Relaxed surfaces of IrNiSn2 (P-3m1)

Miller indices refer to the conventional cell with roughly a = 4.0 Å, c = 5.3 Å. A slab's termination, or an adsorbate's site, needn't be the most stable one. Unless it was free, the lattice is the bulk crystal's, which may come from another functional.

A (10-10) slab (3 Ir, 3 Ni and 6 Sn atoms), relaxed in RPBE:
12
Lattice="4.0707 0 0 0 5.377 0 0 0 23.721" pbc="T T F"
Sn 0 3.905 7.401
Ir 2.035 5.339 8.31
Ni 2.035 2.576 8.36
Sn 0 1.331 9.508
Sn 2.035 4.018 10.657
Ir 0 0 11.86
Ni 0 2.689 11.86
Sn 2.035 1.359 13.064
Sn 0 4.046 14.213
Ir 2.035 0.038 15.41
Ni 2.035 2.801 15.361
Sn 0 1.472 16.32

A (10-10) slab with H added as an adsorbate (1 H, 6 Ir, 6 Ni and 12 Sn atoms), relaxed in RPBE with the first 16 atoms held:
25
Lattice="4.0707 5.377 0 -4.0707 5.377 0 0 0 23.721" pbc="T T F"
Sn 0 3.905 6.151
Sn 0 9.282 6.151
Ir -2.035 5.339 7.06
Ir 2.035 5.339 7.06
Ni -2.035 7.953 7.11
Ni 2.035 7.953 7.11
Sn 0 1.331 8.258
Sn 0 6.708 8.258
Sn -2.035 4.018 9.407
Sn 2.035 4.018 9.407
Ir 0 0 10.61
Ni 0 2.689 10.61
Ir 0 5.377 10.61
Ni 0 8.066 10.61
Sn -2.035 6.736 11.814
Sn 2.035 6.736 11.814
Sn -0.013 4.025 12.953
Sn 0.015 9.402 12.954
Ni 2.035 2.755 14.071
Ir 2.036 5.391 14.117
Ni -2.034 2.772 14.234
Ir -2.034 5.398 14.26
Sn -0.006 1.437 15.087
Sn 0.008 6.816 15.086
H -2.034 4.072 15.339
